Relaxed surfaces of Lu2Fe3O7 (P63/mmc)

Miller indices refer to the conventional cell with roughly a = 3.4 Å, c = 28.5 Å. A slab's termination, or an adsorbate's site, needn't be the most stable one. Unless it was free, the lattice is the bulk crystal's, which may come from another functional.

A (0001) slab (12 Fe, 8 Lu and 28 O atoms), relaxed in r2SCAN with the first 28 atoms held:
48
Lattice="3.4133 0 0 0 5.9615 0 0 0 41.7643" pbc="T T F"
Fe 0 0.046 13.764
O 0 1.987 13.764
Fe 1.707 3.027 13.764
O 1.707 4.968 13.764
O 0 0.018 15.72
O 1.707 2.999 15.72
Lu 0 2.001 16.714
Lu 1.707 4.981 16.714
O 1.707 1.005 17.774
O 0 3.985 17.774
Fe 1.707 1.05 19.727
Fe 0 4.031 19.727
O 0 2.062 19.907
O 1.707 5.042 19.907
O 1.707 0.919 21.857
O 0 3.9 21.857
Fe 0 1.931 22.037
Fe 1.707 4.911 22.037
O 0 1.976 23.99
O 1.707 4.957 23.99
Lu 1.707 0.98 25.05
Lu 0 3.961 25.05
O 1.707 2.963 26.044
O 0 5.944 26.044
O 1.707 0.994 28.001
Fe 1.707 2.935 28.001
O 0 3.974 28.001
Fe 0 5.916 28.001
O 0 2.066 7.524
O 1.707 5.047 7.524
Fe 1.707 1.024 7.807
Fe 0 4.005 7.807
O 1.707 1.007 9.752
O 0 3.988 9.752
Lu 0 2 10.819
Lu 1.707 4.981 10.819
O 0 0.019 11.802
O 1.707 2.999 11.802
O 1.707 2.962 29.962
O 0 5.943 29.962
Lu 1.707 0.981 30.945
Lu 0 3.961 30.946
O 0 1.974 32.013
O 1.707 4.954 32.013
Fe 0 1.956 33.958
Fe 1.707 4.937 33.958
O 1.707 0.915 34.24
O 0 3.896 34.24

A (10-10) slab (24 Fe, 16 Lu and 56 O atoms), relaxed in r2SCAN with the first 42 atoms held:
96
Lattice="3.4133 0 0 0 28.4741 0 0 0 27.2546" pbc="T T F"
O 1.707 0.975 11.566
Lu 1.707 4.168 11.627
O 1.707 7.119 11.64
Lu 1.707 10.069 11.627
O 1.707 13.262 11.566
Fe 1.707 15.392 11.697
O 1.707 17.345 11.651
O 1.707 25.366 11.651
Fe 1.707 27.319 11.697
Fe 0 1.155 12.577
O 0 3.108 12.623
O 0 11.129 12.623
Fe 0 13.082 12.577
Lu 0 18.405 12.647
O 0 21.356 12.634
Lu 0 24.306 12.647
O 0 15.212 12.708
O 0 27.499 12.708
O 1.707 5.162 13.609
Fe 1.707 7.119 13.582
O 1.707 9.075 13.609
O 1.707 19.399 13.645
O 1.707 23.312 13.645
Fe 1.707 21.356 13.673
O 0 0.975 14.546
O 0 13.262 14.546
Lu 0 4.168 14.607
O 0 7.119 14.621
Lu 0 10.069 14.607
O 0 17.345 14.632
O 0 25.366 14.632
Fe 0 15.392 14.677
Fe 0 27.319 14.677
Fe 1.707 1.155 15.558
O 1.707 3.108 15.603
O 1.707 11.129 15.603
Fe 1.707 13.082 15.558
Lu 1.707 18.405 15.628
O 1.707 21.356 15.615
Lu 1.707 24.306 15.628
O 1.707 15.212 15.689
O 1.707 27.499 15.689
O 1.707 5.23 7.603
O 1.707 9.007 7.603
Fe 1.707 7.119 7.771
Lu 0 4.438 8.624
Lu 0 9.799 8.624
O 0 0.765 8.818
O 0 7.119 8.774
O 0 13.473 8.818
O 0 17.366 8.751
O 0 25.345 8.751
Fe 0 15.513 8.932
Fe 0 27.199 8.932
O 1.707 3.144 9.535
O 1.707 11.093 9.535
Fe 1.707 1.221 9.597
Fe 1.707 13.016 9.597
Lu 1.707 18.39 9.702
O 1.707 21.356 9.731
Lu 1.707 24.322 9.702
O 1.707 15.252 9.813
O 1.707 27.459 9.813
O 0 5.146 10.634
O 0 9.091 10.634
Fe 0 21.356 10.634
Fe 0 7.119 10.668
O 0 19.356 10.695
O 0 23.355 10.695
O 0 5.119 16.56
Fe 0 7.119 16.621
O 0 9.118 16.56
O 0 19.383 16.62
Fe 0 21.356 16.587
O 0 23.328 16.62
O 1.707 1.015 17.442
O 1.707 13.222 17.442
O 1.707 7.119 17.524
Lu 1.707 4.152 17.553
Lu 1.707 10.085 17.553
Fe 1.707 15.458 17.658
O 1.707 17.381 17.72
O 1.707 25.33 17.72
Fe 1.707 27.254 17.658
Fe 0 1.275 18.323
Fe 0 12.962 18.323
O 0 15.002 18.437
O 0 27.71 18.437
O 0 3.129 18.504
O 0 11.108 18.504
O 0 21.356 18.481
Lu 0 18.675 18.631
Lu 0 24.036 18.631
Fe 1.707 21.356 19.484
O 1.707 19.467 19.652
O 1.707 23.244 19.652
